Relaxed point defects in AlIr2Zn2 (I4/mmm)

Each is one defect in a periodic cell, named by the atoms that it adds and removes. Nearby atoms may have rearranged, and its site needn't be the most stable one. Unless it was free, the lattice is the bulk crystal's, which may come from another functional.

One Zn vacancy (Al12Ir24Zn23), relaxed in r2SCAN:
59
Lattice="9.0087 3.0029 0 4.5044 -4.5044 7.4621 4.5044 -4.5044 -7.4621" pbc="T T T"
Ir 5.984 -3.019 -5.998
Ir 9.009 -3.003 -5.966
Ir 12.034 -2.987 -5.998
Zn 7.468 -4.489 -4.475
Zn 10.55 -1.516 -4.475
Zn 10.552 -4.461 -4.438
Zn 7.465 -1.544 -4.438
Zn 5.887 -5.888 -3.065
Zn 3.122 -3.121 -3.065
Zn 5.885 -3.119 -3.069
Zn 12.132 -2.887 -3.069
Zn 9.011 -5.968 -3.017
Zn 9.009 -3.003 -3
Zn 9.007 -0.038 -3.017
Ir 7.493 -7.487 -1.533
Ir 7.474 -4.501 -1.493
Ir 10.532 -4.485 -1.504
Ir 13.51 -4.473 -1.477
Ir 4.507 -1.532 -1.477
Ir 7.485 -1.521 -1.504
Ir 10.543 -1.505 -1.493
Ir 10.524 1.481 -1.533
Ir 4.504 -4.504 -1.352
Al 9.005 -5.999 -0.028
Al 11.995 -6.017 0.013
Al 15.017 -5.994 -0.008
Al 6.011 -2.997 0.044
Al 9.009 -3.003 -0.015
Al 12.006 -3.008 0.044
Al 3.001 -0.012 -0.008
Al 6.023 0.011 0.013
Al 9.012 -0.007 -0.028
Al 2.979 -2.973 0.055
Al 15.038 -3.032 0.055
Ir 7.532 -7.533 1.486
Ir 7.52 -4.505 1.506
Ir 10.498 -4.508 1.494
Ir 13.5 -4.524 1.523
Ir 1.476 -1.475 1.486
Ir 4.518 -1.482 1.523
Ir 7.52 -1.498 1.494
Ir 10.498 -1.501 1.506
Ir 4.504 -4.504 1.571
Zn 9.013 -6.049 2.985
Zn 2.968 -2.962 3.032
Zn 6.028 -2.989 3.033
Zn 9.009 -3.003 3.017
Zn 11.99 -3.017 3.033
Zn 15.049 -3.044 3.032
Zn 9.005 0.043 2.985
Zn 4.504 -4.504 4.431
Zn 7.531 -4.52 4.456
Zn 10.486 -4.525 4.464
Zn 7.532 -1.48 4.464
Zn 10.486 -1.486 4.456
Ir 6.01 -3.001 5.942
Ir 12.008 -3.005 5.942
Ir 9.009 -3.003 5.983
Al 4.504 -4.504 7.44
